Monoclinic LuSbBr6 from first principles

LuSbBr6 was modelled from LuSbI6 (C2; itself a constructed crystal) by replacing I by Br.

Method
Structure relaxed by HSE06+D3 in the program VASP. Also run on that structure: PBEsol+D3+SOC (GPAW). Relaxed separately: r2SCAN+D3(BJ) (our DFT code).

Computing times, on virtual CPUs of a shared AMD EPYC server
Method | k-points | One run
HSE06+D3 (VASP) | 2×2×2 | not given
r2SCAN+D3(BJ) (our DFT code) | 4×4×4 | 66 s on 1 CPU
PBEsol+D3+SOC (GPAW) | 4×4×4 | not given
r2SCAN (GPAW) | 4×4×4 | not given
MS-B86bl (VASP) | 4×4×4 | not given
HSEsol (our DFT code) | 2×2×2 | 41 s on 1 CPU
HSE06+BSE (VASP) | 4×4×4 | not given
One run is the wall time to compute the 8-atom cell from scratch, at fixed geometry with those k-points, plus any analysis of its bands, orbitals and charges, which differs between methods. Semilocal runs correct the energies, forces and stresses of HSE06+D3 (VASP) for a coarse k-mesh, and a single run's time leaves them out. The time of a method with +BSE in its name includes its semilocal bands and screening, but not the run whose gap it borrows.

The formation energy's elemental references include the Br2 molecule. HSE06+D3 (VASP): In tests on layered crystals, this functional mostly had a layer's own lattice within 1%, but put the layers 2 to 3% too far apart. The HSE06+D3 k-mesh is coarse, which can put its gap about 0.1 eV off.

Structure
The crystal is monoclinic (C2). Its primitive cell in POSCAR format:
LuSbBr6
1.0
-7.0615 0.001 0.0061
3.531 -6.1153 0.0061
1.1626 2.0135 6.5722
Sb Br Lu
1 6 1
Direct
0.6668 0.3332 0
0.0603 0.3882 0.2431
0.6118 0.9397 0.7569
0.2506 0.2349 0.7615
0.7651 0.7494 0.2385
0.4062 0.0945 0.2392
0.9055 0.5938 0.7608
0.9996 0.0004 0

Lu has 6 Br at 2.76 Å; Sb has 6 Br at 2.80 to 2.81 Å.

Properties
Property | HSE06+D3 | r2SCAN+D3(BJ) | PBEsol+D3+SOC
Band gap (eV) | 3.90 | 3.34 | 2.75
Formation energy (eV/atom) | n/a | −1.577 | n/a
Volume per atom (Å³) | 35.49 | 33.70 | n/a
Harmonic-mean electron mass (m_e) | n/a | n/a | 2.246
Harmonic-mean hole mass (m_e) | n/a | 1.68 | 1.74

In HSE06+D3 the gap is indirect. Local-orbital PBEsol+D3(BJ) in the program SIESTA disagrees on the harmonic-mean electron mass, giving 0.793 m_e. MS-B86bl in the program VASP disagrees on the harmonic-mean hole mass, giving 2.20 m_e.

Stability
At 0 K, HSE06+D3 finds no imaginary vibration at the zone centre.